Relaxed structures: Ba5LaO6

One point defect at a time was put into Ba5LaO6: O vacancy (site 2 of 2); Ba vacancy (site 2 of 3); He interstitial. The perfect cell has 36 atoms. Its lattice was held, and the atoms relaxed.

Ba5LaO6 (C2/m), relaxed in r2SCAN:
{"group": "C2/m", "cell": {"a": 6.699, "b": 11.602, "c": 6.679, "beta": 109.46}, "sites": [["Ba", "2a", 0, 0, 0], ["Ba", "4g", 0, 0.3333, 0], ["Ba", "4h", 0, 0.1668, 0.5], ["La", "2d", 0, 0.5, 0.5], ["O", "4i", 0.2254, 0.5, 0.2635], ["O", "8j", 0.2292, 0.3482, 0.7313]]}

Ba5LaO6 (C2/m), relaxed in PBEsol:
{"group": "C2/m", "cell": {"a": 6.63, "b": 11.485, "c": 6.609, "beta": 109.44}, "sites": [["Ba", "2a", 0, 0, 0], ["Ba", "4g", 0, 0.3332, 0], ["Ba", "4h", 0, 0.1668, 0.5], ["La", "2d", 0, 0.5, 0.5], ["O", "4i", 0.2254, 0.5, 0.2627], ["O", "8j", 0.2292, 0.3482, 0.7313]]}

A neutral O vacancy (site 2 of 2) in Ba5LaO6 (C2/m), 36-atom cell, relaxed in r2SCAN:
35
Lattice="-1.1174 -5.8012 -6.2986 -1.1174 5.8012 -6.2986 8.9317 0 -6.287" pbc="T T T"
O 3.256 -1.772 -14.276
O 0.2 -0.017 -14.265
O 3.27 1.754 -14.288
O 6.879 0.004 -14.245
Ba 7.714 -1.95 -12.55
Ba 4.48 0.001 -12.593
Ba 1.202 1.859 -12.585
Ba 7.807 1.934 -12.593
Ba 4.469 3.868 -12.588
O 2.338 -4.04 -10.868
O -1.014 -1.751 -10.901
O 5.666 -1.737 -10.856
O 2.006 -0.036 -10.876
O -1.025 1.736 -10.887
O 5.674 1.765 -10.897
Ba 3.395 -1.964 -9.482
La -0.061 0.081 -9.506
Ba 6.682 -3.864 -9.423
La 6.69 0.016 -9.424
Ba 3.353 1.93 -9.437
Ba 6.704 3.865 -9.444
La 3.369 5.778 -9.443
O 7.728 -1.759 -7.987
O 0.998 1.767 -8.013
O 7.724 1.77 -7.983
O 4.65 0.012 -7.936
Ba 8.923 0 -6.309
Ba 2.294 0.082 -6.282
Ba 5.586 1.937 -6.296
Ba 2.225 3.862 -6.297
O 3.469 -1.746 -4.596
O -0.231 0.017 -4.62
O 6.515 -0.003 -4.635
Ba 1.118 -1.917 -3.188
Ba 1.106 1.879 -3.187

A neutral O vacancy (site 2 of 2) in Ba5LaO6 (C2/m), 36-atom cell, relaxed in PBEsol:
35
Lattice="-1.1071 -5.7426 -6.234 -1.1071 5.7426 -6.234 8.8384 0 -6.2205" pbc="T T T"
Ba 5.503 1.914 -15.559
O 3.216 -1.751 -14.13
O 0.191 -0.007 -14.113
O 6.818 -0.003 -14.087
O 3.224 1.747 -14.147
Ba 4.429 0.003 -12.466
Ba 1.184 1.843 -12.453
Ba 7.725 1.918 -12.46
Ba 4.419 3.827 -12.458
Ba 7.635 -1.925 -12.408
O -1 -1.732 -10.775
O 5.607 -1.732 -10.757
O 1.982 -0.022 -10.779
O -1.006 1.716 -10.774
O 5.617 1.743 -10.78
Ba 3.371 -1.942 -9.394
La -0.066 0.086 -9.409
La 6.62 0.016 -9.323
Ba 3.316 1.91 -9.339
Ba 6.631 3.826 -9.342
La 3.33 5.722 -9.346
O 7.645 -1.74 -7.906
O 4.595 0.002 -7.859
O 0.986 1.735 -7.927
O 7.65 1.756 -7.898
Ba 8.827 0 -6.24
Ba 2.268 0.076 -6.208
Ba 5.527 1.916 -6.233
Ba 2.202 3.822 -6.229
O 3.423 -1.73 -4.554
O -0.208 0.024 -4.576
O 6.446 -0.002 -4.589
O 3.403 1.739 -4.536
Ba 1.085 1.856 -3.152
Ba 1.108 -1.898 -3.144

A neutral Ba vacancy (site 2 of 3) in Ba5LaO6 (C2/m), 36-atom cell, relaxed in r2SCAN:
35
Lattice="-1.1174 -5.8012 -6.2986 -1.1174 5.8012 -6.2986 8.9317 0 -6.287" pbc="T T T"
La 2.206 -0.028 -15.666
Ba 5.581 1.886 -15.737
O 3.421 -1.696 -14.342
O 6.897 0.014 -14.215
O 3.26 1.788 -14.244
Ba 1.115 1.848 -12.593
Ba 4.465 3.868 -12.564
Ba 4.319 -0.04 -12.508
O 5.674 -1.791 -10.902
O 5.681 1.719 -10.887
O -1.03 1.788 -10.942
O -1.191 -1.696 -10.845
O 2.154 0.214 -10.751
Ba 3.298 -1.943 -9.501
La 0.024 -0.028 -9.52
La 6.698 -0.004 -9.438
Ba 0.049 3.858 -9.387
Ba 6.698 3.865 -9.438
Ba 3.313 2.011 -9.26
O 1.193 -5.587 -8.137
O 1.039 -1.78 -7.989
O 7.723 -1.791 -7.974
O 0.908 1.625 -8.049
O 7.716 1.719 -7.989
O 4.652 -0.032 -7.927
Ba -0.972 5.761 -6.38
Ba -1.118 -1.933 -6.324
Ba 2.232 0.029 -6.295
Ba -1.08 1.929 -6.329
Ba 5.545 1.929 -6.261
O -0.188 -0.032 -4.663
O 6.499 0.014 -4.661
O 3.425 -1.78 -4.6
O 3.556 1.625 -4.54
Ba 1.152 2.011 -3.33

A neutral Ba vacancy (site 2 of 3) in Ba5LaO6 (C2/m), 36-atom cell, relaxed in PBEsol:
35
Lattice="-1.1071 -5.7426 -6.234 -1.1071 5.7426 -6.234 8.8384 0 -6.2205" pbc="T T T"
Ba 5.52 1.863 -15.574
La 2.181 -0.028 -15.506
O 3.386 -1.673 -14.193
O 6.833 0.016 -14.069
O 3.223 1.772 -14.099
Ba 1.101 1.834 -12.463
Ba 4.267 -0.04 -12.372
Ba 4.418 3.826 -12.432
O 5.615 -1.774 -10.789
O 5.622 1.7 -10.776
O -1.021 1.772 -10.828
O -1.184 -1.673 -10.734
O 2.14 0.222 -10.641
Ba 3.263 -1.925 -9.403
La 0.021 -0.028 -9.421
La 6.627 -0.009 -9.34
Ba 0.046 3.817 -9.29
Ba 6.627 3.822 -9.34
Ba 3.277 1.99 -9.156
O 1.169 -5.521 -8.052
O 0.901 1.612 -7.962
O 1.029 -1.76 -7.906
O 7.639 -1.774 -7.891
O 7.633 1.7 -7.903
O 4.602 -0.037 -7.84
Ba -1.109 -1.917 -6.261
Ba -1.073 1.905 -6.264
Ba -0.958 5.703 -6.321
Ba 2.208 0.026 -6.229
Ba 5.489 1.905 -6.195
O 3.387 -1.76 -4.553
O -0.186 -0.037 -4.619
O 6.422 0.016 -4.611
O 3.515 1.612 -4.497
Ba 1.139 1.99 -3.303

A neutral He interstitial in Ba5LaO6 (C2/m), 36-atom cell, relaxed in r2SCAN:
37
Lattice="-1.1174 -5.8012 -6.2986 -1.1174 5.8012 -6.2986 8.9317 0 -6.287" pbc="T T T"
Ba 5.592 1.934 -15.722
O 3.246 -1.739 -14.316
O 3.248 1.767 -14.283
O 0.185 0.018 -14.247
O 6.885 0.001 -14.24
Ba 7.808 -1.946 -12.582
Ba 1.071 -1.836 -12.568
Ba -2.234 -0.003 -12.59
Ba 4.482 -0.016 -12.624
Ba 7.812 1.94 -12.582
Ba 4.562 -3.873 -12.546
O -1.018 -1.752 -10.895
O 5.679 -1.779 -10.899
O 2.028 0.016 -10.942
O -1.022 1.764 -10.891
O 5.67 1.757 -10.914
Ba 3.35 1.932 -9.543
La 3.351 -5.794 -9.443
Ba 0.002 -3.862 -9.443
Ba 3.35 -1.931 -9.443
La -0.012 0.013 -9.422
La 6.701 -0.006 -9.441
Ba -0.007 3.85 -9.418
Ba 6.696 3.863 -9.44
O 1.022 -1.771 -7.972
O 7.714 -1.763 -7.983
O 4.702 -0.006 -7.982
O 0.997 1.743 -7.992
O 7.725 1.76 -7.979
He 3.348 1.933 -7.072
Ba 2.215 -3.85 -6.307
Ba 5.584 -1.921 -6.317
Ba 2.152 -0.069 -6.234
O 3.438 -1.777 -4.614
O -0.174 -0.011 -4.645
O 6.522 0.002 -4.634
O 3.457 1.747 -4.566

A neutral He interstitial in Ba5LaO6 (C2/m), 36-atom cell, relaxed in PBEsol:
37
Lattice="-1.1071 -5.7426 -6.234 -1.1071 5.7426 -6.234 8.8384 0 -6.2205" pbc="T T T"
Ba 5.531 1.914 -15.559
O 3.212 -1.722 -14.168
O 0.179 0.019 -14.097
O 6.808 0 -14.086
O 3.211 1.75 -14.134
Ba 7.724 -1.929 -12.451
Ba -2.213 -0.003 -12.461
Ba 4.433 -0.017 -12.494
Ba 7.729 1.921 -12.452
Ba 4.513 -3.833 -12.415
Ba 1.058 -1.818 -12.439
O 5.617 -1.762 -10.786
O -1.009 -1.733 -10.783
O 2.005 0.016 -10.833
O -1.015 1.747 -10.78
O 5.61 1.739 -10.8
O 2.312 -4.01 -10.75
Ba 3.314 1.913 -9.446
La 3.315 -5.735 -9.346
Ba 0.001 -3.823 -9.347
Ba 3.314 -1.911 -9.345
La -0.014 0.013 -9.326
La 6.631 -0.006 -9.343
Ba -0.008 3.81 -9.32
Ba 6.625 3.823 -9.341
O 1.01 -1.752 -7.889
O 7.634 -1.745 -7.9
O 4.653 -0.009 -7.895
O 0.983 1.727 -7.908
O 7.645 1.742 -7.896
He 3.31 1.911 -7.001
Ba 5.525 -1.902 -6.252
Ba 2.191 -3.81 -6.242
Ba 2.127 -0.07 -6.168
O 3.402 -1.76 -4.565
O -0.171 -0.012 -4.603
O 6.456 0.001 -4.589
